Relaxed surfaces of HfZr4N4 (I4/m)

Miller indices refer to the conventional cell with roughly a = 7.2 Å, c = 4.7 Å. A slab's termination, or an adsorbate's site, needn't be the most stable one. Unless it was free, the lattice is the bulk crystal's, which may come from another functional.

A (211) slab (4 Hf, 16 N and 16 Zr atoms), relaxed in RPBE with the first 18 atoms held:
36
Lattice="5.6315 0 0 2.7045 8.1916 0 0 0 25.3325" pbc="T T F"
N 2.398 2.82 6.502
Hf 0.922 1.4 6.589
N 4.696 0.304 6.889
Zr 5.523 7.123 7.196
N 3.767 5.844 7.489
Zr 2.113 4.522 7.595
Zr 3.69 1.867 7.989
N 1.889 0.571 8.339
Zr 2.685 7.486 8.587
N 6.494 6.155 8.863
Hf 4.726 4.848 9.173
N 2.805 3.566 9.447
Zr 0.944 2.213 9.773
N 4.704 0.941 9.991
Zr 5.607 7.865 10.255
Zr 1.753 5.191 10.772
N 5.583 3.923 11.035
Zr 3.712 2.651 11.253
N 1.849 1.3 11.567
Hf 8.33 8.184 11.867
N 6.484 6.876 12.133
Zr 4.634 5.51 12.477
N 2.735 4.271 12.653
Zr 6.581 3.005 12.932
Zr 2.702 0.34 13.412
N 3.653 7.2 13.695
Zr 7.372 6.01 13.99
N 5.546 4.623 14.318
Hf 3.641 3.352 14.526
N 1.848 2.022 14.803
Zr 5.614 0.623 15.073
N 6.432 7.572 15.355
Zr 4.65 6.346 15.504
Zr 6.283 3.453 16.03
N 4.62 2.249 16.211
Zr 2.918 1.07 16.439

A (211) slab with H added as an adsorbate (1 H, 8 Hf, 32 N and 32 Zr atoms), relaxed in RPBE with the first 36 atoms held:
73
Lattice="-2.9271 8.1916 0 -11.263 0 0 0 0 25.3325" pbc="T T F"
Zr -8.332 1.069 6.393
Zr -2.7 1.069 6.393
N -6.631 2.249 6.627
N -1 2.249 6.627
Zr -10.602 3.456 6.816
Zr -4.971 3.456 6.816
Zr -12.233 6.34 7.34
Zr -6.601 6.34 7.34
N -10.447 7.567 7.473
N -4.816 7.567 7.473
Zr -11.266 0.621 7.758
Zr -5.635 0.621 7.758
N -9.405 2.023 8.035
N -3.773 2.023 8.035
Hf -7.614 3.357 8.313
Hf -1.983 3.357 8.313
N -11.346 4.63 8.539
N -5.715 4.63 8.539
Zr -9.516 6.013 8.861
Zr -3.885 6.013 8.861
N -13.234 7.206 9.143
N -7.603 7.206 9.143
Zr -8.534 0.326 9.396
Zr -2.903 0.326 9.396
Zr -10.312 3.001 9.913
Zr -4.68 3.001 9.913
N -8.51 4.268 10.177
N -2.879 4.268 10.177
Zr -12.271 5.54 10.395
Zr -6.639 5.54 10.395
N -10.409 6.893 10.721
N -4.778 6.893 10.721
Hf -5.632 0 10.987
Hf 0 0 10.987
N -9.412 1.299 11.253
N -3.781 1.299 11.253
Zr -7.553 2.669 11.604
Zr -1.916 2.667 11.607
N -11.299 3.917 11.816
N -5.671 3.928 11.804
Zr -9.521 5.198 12.067
Zr -3.881 5.197 12.064
Zr -11.276 7.887 12.593
Zr -5.644 7.892 12.581
N -6.59 0.963 12.854
N -0.953 0.956 12.856
Zr -4.731 2.207 13.043
Zr -10.345 2.192 13.058
N -8.443 3.609 13.416
N -2.811 3.61 13.419
Hf -12.152 4.855 13.698
Hf -6.535 4.876 13.663
N -10.395 6.166 13.953
N -4.776 6.181 13.969
Zr -8.59 7.512 14.253
Zr -2.966 7.523 14.269
N -9.372 0.587 14.529
N -3.761 0.592 14.501
Zr -7.579 1.9 14.842
Zr -1.99 1.889 14.852
Zr -9.155 4.564 15.245
Zr -3.543 4.551 15.241
N -13.15 5.874 15.321
N -7.499 5.874 15.341
Zr -5.756 7.153 15.645
Zr -11.382 7.157 15.668
N -6.586 0.328 15.947
N -0.963 0.368 15.951
Hf -10.328 1.442 16.27
Hf -4.74 1.425 16.252
N -8.876 2.869 16.343
N -3.272 2.852 16.337
H -12.406 8.149 17.216

A (211) slab with H added as an adsorbate (1 H, 8 Hf, 32 N and 32 Zr atoms), relaxed in RPBE with the first 36 atoms held:
73
Lattice="-2.9271 8.1916 0 -11.263 0 0 0 0 25.3325" pbc="T T F"
N -8.865 2.82 6.502
N -3.234 2.82 6.502
Hf -10.341 1.4 6.589
Hf -4.71 1.4 6.589
N -6.567 0.304 6.889
N -0.936 0.304 6.889
Zr -11.371 7.123 7.196
Zr -5.74 7.123 7.196
N -13.128 5.844 7.489
N -7.496 5.844 7.489
Zr -9.15 4.522 7.595
Zr -3.518 4.522 7.595
Zr -7.573 1.867 7.989
Zr -1.942 1.867 7.989
N -9.374 0.571 8.339
N -3.742 0.571 8.339
Zr -8.579 7.486 8.587
Zr -2.947 7.486 8.587
N -10.401 6.155 8.863
N -4.769 6.155 8.863
Hf -12.169 4.848 9.173
Hf -6.538 4.848 9.173
N -8.458 3.566 9.447
N -2.826 3.566 9.447
Zr -10.319 2.213 9.773
Zr -4.688 2.213 9.773
N -6.559 0.941 9.991
N -0.927 0.941 9.991
Zr -11.287 7.865 10.255
Zr -5.656 7.865 10.255
Zr -9.51 5.191 10.772
Zr -3.878 5.191 10.772
N -11.311 3.923 11.035
N -5.68 3.923 11.035
Zr -7.551 2.651 11.253
Zr -1.919 2.651 11.253
N -9.414 1.298 11.563
N -3.78 1.301 11.569
Hf -8.565 8.187 11.864
Hf -2.932 8.185 11.863
N -10.406 6.873 12.135
N -4.779 6.878 12.131
Zr -12.259 5.508 12.475
Zr -6.634 5.517 12.482
N -8.53 4.274 12.651
N -2.898 4.266 12.655
Zr -10.314 3.003 12.927
Zr -4.686 3.004 12.945
Zr -8.56 0.335 13.405
Zr -2.94 0.328 13.413
N -13.237 7.202 13.686
N -7.622 7.218 13.703
Zr -9.507 6.009 13.993
Zr -3.878 6.009 13.974
N -11.345 4.617 14.313
N -5.712 4.622 14.313
Hf -7.631 3.34 14.509
Hf -1.997 3.359 14.532
N -9.411 2.013 14.795
N -3.774 2.016 14.811
Zr -11.278 0.62 15.069
Zr -5.622 0.622 15.086
N -10.455 7.575 15.348
N -4.822 7.572 15.344
Zr -12.238 6.342 15.497
Zr -6.563 6.289 15.56
Zr -10.614 3.446 16.024
Zr -5.009 3.522 16.073
N -1.022 2.245 16.202
N -6.653 2.258 16.193
Zr -8.339 1.063 16.432
Zr -2.718 1.061 16.432
H -5.772 5.147 17.102

A (211) slab with H added as an adsorbate (1 H, 8 Hf, 32 N and 32 Zr atoms), relaxed in RPBE with the first 36 atoms held:
73
Lattice="-2.9271 8.1916 0 -11.263 0 0 0 0 25.3325" pbc="T T F"
N -8.865 2.82 6.502
N -3.234 2.82 6.502
Hf -10.341 1.4 6.589
Hf -4.71 1.4 6.589
N -6.567 0.304 6.889
N -0.936 0.304 6.889
Zr -11.371 7.123 7.196
Zr -5.74 7.123 7.196
N -13.128 5.844 7.489
N -7.496 5.844 7.489
Zr -9.15 4.522 7.595
Zr -3.518 4.522 7.595
Zr -7.573 1.867 7.989
Zr -1.942 1.867 7.989
N -9.374 0.571 8.339
N -3.742 0.571 8.339
Zr -8.579 7.486 8.587
Zr -2.947 7.486 8.587
N -10.401 6.155 8.863
N -4.769 6.155 8.863
Hf -12.169 4.848 9.173
Hf -6.538 4.848 9.173
N -8.458 3.566 9.447
N -2.826 3.566 9.447
Zr -10.319 2.213 9.773
Zr -4.688 2.213 9.773
N -6.559 0.941 9.991
N -0.927 0.941 9.991
Zr -11.287 7.865 10.255
Zr -5.656 7.865 10.255
Zr -9.51 5.191 10.772
Zr -3.878 5.191 10.772
N -11.311 3.923 11.035
N -5.68 3.923 11.035
Zr -7.551 2.651 11.253
Zr -1.919 2.651 11.253
N -9.413 1.298 11.563
N -3.78 1.302 11.568
Hf -8.56 8.186 11.867
Hf -2.934 8.183 11.869
N -10.409 6.874 12.129
N -4.778 6.874 12.13
Zr -12.26 5.507 12.479
Zr -6.631 5.509 12.473
N -8.524 4.267 12.656
N -2.894 4.266 12.655
Zr -10.315 2.999 12.931
Zr -4.683 3.005 12.933
Zr -8.551 0.341 13.4
Zr -2.93 0.342 13.419
N -13.239 7.199 13.695
N -7.612 7.196 13.697
Zr -9.521 6.008 13.984
Zr -3.892 6.011 13.984
N -11.341 4.605 14.312
N -5.718 4.628 14.32
Hf -7.62 3.348 14.531
Hf -1.994 3.358 14.539
N -9.418 2.02 14.808
N -3.786 2.029 14.81
Zr -11.292 0.64 15.028
Zr -5.647 0.629 15.069
N -10.457 7.567 15.348
N -4.833 7.566 15.355
Zr -12.231 6.332 15.487
Zr -6.617 6.348 15.498
Zr -10.604 3.458 16.024
Zr -4.974 3.46 16.035
N -6.627 2.262 16.235
N -1.009 2.261 16.229
Zr -8.32 1.065 16.422
Zr -2.698 1.064 16.438
H -13.004 7.961 16.593
